Relaxed surfaces of GaZnBO4 (Pnma)

Miller indices refer to the conventional cell with roughly a = 9.3 Å, b = 3.1 Å, c = 9.4 Å. A slab's termination, or an adsorbate's site, needn't be the most stable one. Unless it was free, the lattice is the bulk crystal's, which may come from another functional.

A (210) slab (16 B, 16 Ga, 64 O and 16 Zn atoms), relaxed in r2SCAN:
112
Lattice="9.3301 0 0 0 11.1067 0 0 0 22.8607" pbc="T T F"
O 5.851 2.393 6.926
O 8.144 7.946 6.926
O 0.94 2.547 6.986
O 3.725 8.101 6.986
O 2.187 5.304 7.064
O 2.478 10.858 7.064
O 4.61 5.365 7.216
O 0.055 10.919 7.216
B 3.415 4.702 7.372
B 1.251 10.256 7.372
Zn 2.706 1.71 7.454
Zn 1.959 7.263 7.454
B 5.895 1.298 7.669
Ga 8.812 1.618 7.704
Zn 6.209 4.101 7.724
Ga 0.672 4.275 7.733
B 8.1 6.851 7.669
Ga 5.183 7.171 7.704
Zn 7.786 9.655 7.724
Ga 3.993 9.829 7.733
O 3.403 3.466 7.96
O 1.262 9.02 7.96
O 4.711 0.637 8.129
O 7.131 0.73 8.069
O 9.284 6.19 8.129
O 6.864 6.284 8.069
O 8.223 3.489 8.196
O 5.772 9.042 8.196
O 2.416 1.397 9.588
O 0.009 1.493 9.644
O 1.059 4.211 9.604
O 2.249 6.95 9.588
O 4.656 7.046 9.644
O 3.606 9.764 9.604
O 5.803 4.137 9.658
O 8.192 9.69 9.658
Zn 2.961 3.484 9.947
Zn 1.704 9.037 9.947
B 1.205 0.833 9.988
B 3.46 6.387 9.988
Ga 8.652 3.402 10.117
Ga 5.343 8.956 10.117
Ga 4.072 0.485 10.161
Ga 0.593 6.039 10.161
Zn 7.555 0.367 10.274
Zn 6.44 5.92 10.274
B 5.85 2.994 10.354
B 8.145 8.547 10.354
O 4.653 2.356 10.713
O 7.068 2.438 10.726
O 3.489 5.242 10.672
O 0.012 7.909 10.713
O 6.928 7.992 10.726
O 1.176 10.795 10.672
O 8.261 5.19 10.766
O 5.734 10.744 10.766
O 3.596 0.363 12.095
O 2.403 3.115 12.135
O 9.318 3.197 12.148
O 1.069 5.916 12.095
O 2.262 8.669 12.135
O 4.677 8.751 12.148
O 8.154 0.312 12.189
O 5.841 5.865 12.189
B 1.185 2.56 12.507
B 3.48 8.113 12.507
Zn 2.89 5.187 12.587
Zn 1.775 10.74 12.587
Ga 3.987 2.151 12.743
Ga 8.737 5.068 12.7
Ga 0.678 7.704 12.743
Ga 5.258 10.621 12.7
Zn 7.626 2.069 12.914
B 5.87 4.72 12.872
Zn 6.369 7.623 12.914
B 8.125 10.273 12.872
O 1.138 1.417 13.203
O 4.674 4.06 13.216
O 3.527 6.97 13.203
O 9.321 9.614 13.216
O 5.724 1.342 13.256
O 7.081 4.157 13.273
O 8.271 6.896 13.256
O 6.914 9.71 13.273
O 3.558 2.065 14.664
O 0.046 4.917 14.732
O 1.107 7.618 14.664
O 4.619 10.47 14.732
O 2.466 4.823 14.791
O 2.199 10.376 14.791
O 8.068 2.087 14.901
O 5.927 7.64 14.901
Ga 5.337 1.278 15.128
Zn 1.544 1.452 15.137
Ga 8.658 6.832 15.128
Zn 3.121 7.005 15.137
Ga 4.147 3.936 15.156
B 1.23 4.256 15.192
Ga 0.518 9.489 15.156
B 3.435 9.809 15.192
Zn 7.371 3.844 15.407
Zn 6.624 9.397 15.407
B 8.08 0.851 15.488
B 5.916 6.404 15.488
O 9.275 0.188 15.645
O 4.72 5.741 15.645
O 6.852 0.249 15.797
O 7.143 5.802 15.797
O 5.605 3.006 15.874
O 1.186 3.16 15.934
O 8.39 8.559 15.874
O 3.479 8.714 15.934

A (110) slab (16 B, 16 Ga, 64 O and 16 Zn atoms), relaxed in r2SCAN with the first 40 atoms held:
112
Lattice="9.3301 0 0 0 9.7421 0 0 0 25.5987" pbc="T T F"
O 5.838 5.426 10.667
Ga 8.711 4.576 10.95
Zn 2.921 4.719 10.902
B 5.874 4.156 11.09
O 4.684 3.45 11.325
O 7.096 3.516 11.303
O 2.234 8.173 11.374
O 4.647 8.239 11.352
B 3.457 7.533 11.587
Ga 0.619 7.113 11.727
Zn 6.409 6.97 11.775
O 8.269 6.148 12.049
O 3.492 6.263 12.01
O 8.157 1.041 12.127
O 3.604 1.156 12.089
Ga 5.284 0.192 12.411
Zn 1.744 0.334 12.363
B 8.122 9.514 12.55
O 2.431 3.788 12.835
O 0.019 3.854 12.813
O 9.312 8.808 12.786
O 6.899 8.874 12.764
B 1.208 3.149 13.048
Zn 7.586 2.586 13.236
Ga 4.046 2.729 13.188
O 5.726 1.764 13.51
O 1.173 1.879 13.471
O 1.061 6.514 13.55
O 5.838 6.399 13.588
Zn 2.921 5.692 13.824
Ga 8.711 5.549 13.871
B 5.874 5.129 14.011
O 4.684 4.424 14.246
O 7.096 4.49 14.224
O 2.234 9.146 14.296
O 4.647 9.212 14.274
B 3.457 8.506 14.509
Ga 0.619 8.086 14.649
Zn 6.409 7.944 14.697
O 3.492 7.237 14.932
O 2.466 1.978 7.025
B 1.215 1.243 7.159
O 9.317 1.944 7.154
O 1.285 9.682 7.352
O 5.654 0.154 7.515
Zn 7.491 0.905 7.535
O 5.895 4.648 7.515
Ga 4.05 1.086 7.564
O 0.982 4.623 7.693
B 5.886 3.433 8.02
Zn 2.724 3.758 7.99
Ga 8.853 3.563 8.143
O 4.686 2.73 8.344
O 7.095 2.738 8.29
O 2.187 7.197 8.548
O 4.597 7.285 8.627
B 3.419 6.582 8.697
Zn 6.234 6.001 8.824
Ga 0.711 6.067 8.893
O 3.451 5.245 9.001
O 8.17 0.074 9.138
O 8.277 5.204 9.126
O 3.591 0.264 9.183
Zn 1.671 9.087 9.171
Ga 5.241 8.945 9.339
B 8.11 8.516 9.519
O 6.875 7.904 9.663
O 9.285 7.818 9.798
O 0.008 2.845 9.962
O 2.413 2.8 9.96
B 1.208 2.118 10.149
Zn 7.571 1.598 10.34
Ga 4.055 1.786 10.33
O 1.182 0.831 10.493
O 5.728 0.794 10.549
O 1.071 5.507 10.688
O 8.259 7.155 14.911
O 3.602 2.126 15.05
O 8.149 2.089 15.105
Ga 5.275 1.134 15.269
Zn 1.759 1.322 15.258
B 8.122 0.802 15.45
O 6.917 0.12 15.639
O 9.322 0.075 15.637
O 0.045 4.844 15.801
O 2.455 4.758 15.935
B 1.22 4.146 16.079
Ga 4.09 3.717 16.259
O 5.739 2.656 16.415
Zn 7.659 3.575 16.428
O 1.16 2.846 16.461
O 1.053 7.458 16.472
O 5.879 7.417 16.598
Ga 8.619 6.595 16.706
Zn 3.096 6.661 16.774
B 5.911 6.081 16.901
O 4.733 5.377 16.971
O 7.143 5.465 17.051
O 2.235 0.182 17.309
O 4.644 0.19 17.255
Ga 0.477 9.1 17.456
Zn 6.606 8.904 17.609
B 3.444 9.23 17.579
O 8.349 8.039 17.906
Ga 5.281 1.835 18.034
Zn 1.839 2.015 18.064
O 3.677 2.766 18.084
O 3.435 8.014 18.084
O 8.046 2.981 18.247
O 0.013 0.976 18.445
B 8.115 1.678 18.44
O 6.864 0.943 18.573

A (001) slab (16 B, 16 Ga, 64 O and 16 Zn atoms), relaxed in r2SCAN:
112
Lattice="6.159 0 0 0 9.2426 0 0 0 32.6373" pbc="T T F"
O 3.846 2.115 7.011
O 0.766 3.457 7.01
Ga 2.477 3.291 7.53
Ga 5.215 3.292 7.53
O 0.767 7.059 7.737
O 3.846 4.575 7.793
O 2.226 8.928 8.021
O 5.467 8.927 8.02
B 1.868 7.673 8.329
B 5.826 7.673 8.329
Zn 3.847 0.695 8.436
Zn 0.767 0.891 8.801
O 2.228 2.287 9.215
O 5.464 2.287 9.215
Zn 3.847 5.507 9.536
O 2.347 7.009 9.472
O 5.347 7.008 9.472
Zn 0.767 5.596 10.155
O 2.297 4.398 10.267
O 5.397 4.398 10.267
B 2.27 3.049 10.363
B 5.424 3.048 10.363
O 3.847 0.084 10.536
O 0.768 0.005 10.595
Ga 2.362 8.16 11.057
Ga 5.332 8.16 11.057
O 2.291 2.4 11.613
O 5.404 2.4 11.613
O 0.767 6.92 11.728
O 3.847 6.948 11.724
Ga 3.847 1.126 12.21
Ga 0.768 1.087 12.257
O 2.319 9.216 12.705
O 5.376 9.216 12.705
O 0.77 4.816 12.785
O 3.847 4.825 12.795
B 0.77 6.154 12.896
B 3.847 6.164 12.87
Zn 2.314 3.699 13.391
Zn 5.382 3.701 13.385
O 0.768 2.205 13.876
O 3.848 2.21 13.863
O 0.772 6.81 14.116
O 3.847 6.815 14.112
Zn 2.317 8.325 14.568
Zn 5.381 8.325 14.567
O 0.77 0.186 15.131
O 3.848 0.197 15.138
B 0.769 1.526 15.095
B 3.849 1.535 15.086
O 5.393 4.566 15.248
O 2.306 4.561 15.254
Ga 0.771 5.71 15.731
Ga 3.848 5.706 15.714
O 0.768 2.265 16.287
O 3.851 2.278 16.276
O 2.308 6.965 16.361
O 5.391 6.978 16.351
Ga 2.311 3.537 16.924
Ga 5.388 3.532 16.907
O 0.766 4.677 17.389
O 3.853 4.681 17.383
B 5.39 7.716 17.542
O 2.311 9.046 17.499
O 5.389 9.057 17.506
B 2.31 7.707 17.552
Zn 0.778 0.918 18.071
Zn 3.842 0.918 18.069
O 2.312 2.427 18.526
O 5.387 2.432 18.521
O 2.311 7.033 18.774
O 5.391 7.038 18.761
Zn 3.845 5.543 19.247
Zn 0.777 5.542 19.252
B 5.389 3.088 19.741
B 2.312 3.078 19.767
O 2.312 4.418 19.842
O 0.783 0.027 19.932
O 3.84 0.026 19.932
O 5.389 4.426 19.852
Ga 2.312 8.117 20.428
Ga 5.391 8.156 20.38
O 2.312 2.294 20.913
O 5.392 2.322 20.909
O 0.755 6.843 21.025
O 3.868 6.843 21.024
Ga 0.827 1.083 21.58
Ga 3.797 1.082 21.581
O 5.391 9.238 22.043
O 2.311 9.159 22.102
B 0.735 6.194 22.275
B 3.889 6.194 22.274
O 0.762 4.845 22.371
O 3.862 4.844 22.37
Zn 5.391 3.647 22.482
Zn 2.312 3.735 23.101
O 0.812 2.234 23.166
O 3.812 2.234 23.166
O 0.695 6.956 23.423
O 3.931 6.956 23.422
Zn 5.392 8.352 23.836
Zn 2.312 8.547 24.201
B 0.333 1.57 24.309
B 4.291 1.57 24.309
O 0.692 0.315 24.617
O 3.933 0.315 24.617
O 2.313 4.668 24.844
O 5.392 2.183 24.9
Ga 0.944 5.951 25.108
Ga 3.682 5.951 25.108
O 5.393 5.786 25.627
O 2.313 7.128 25.626
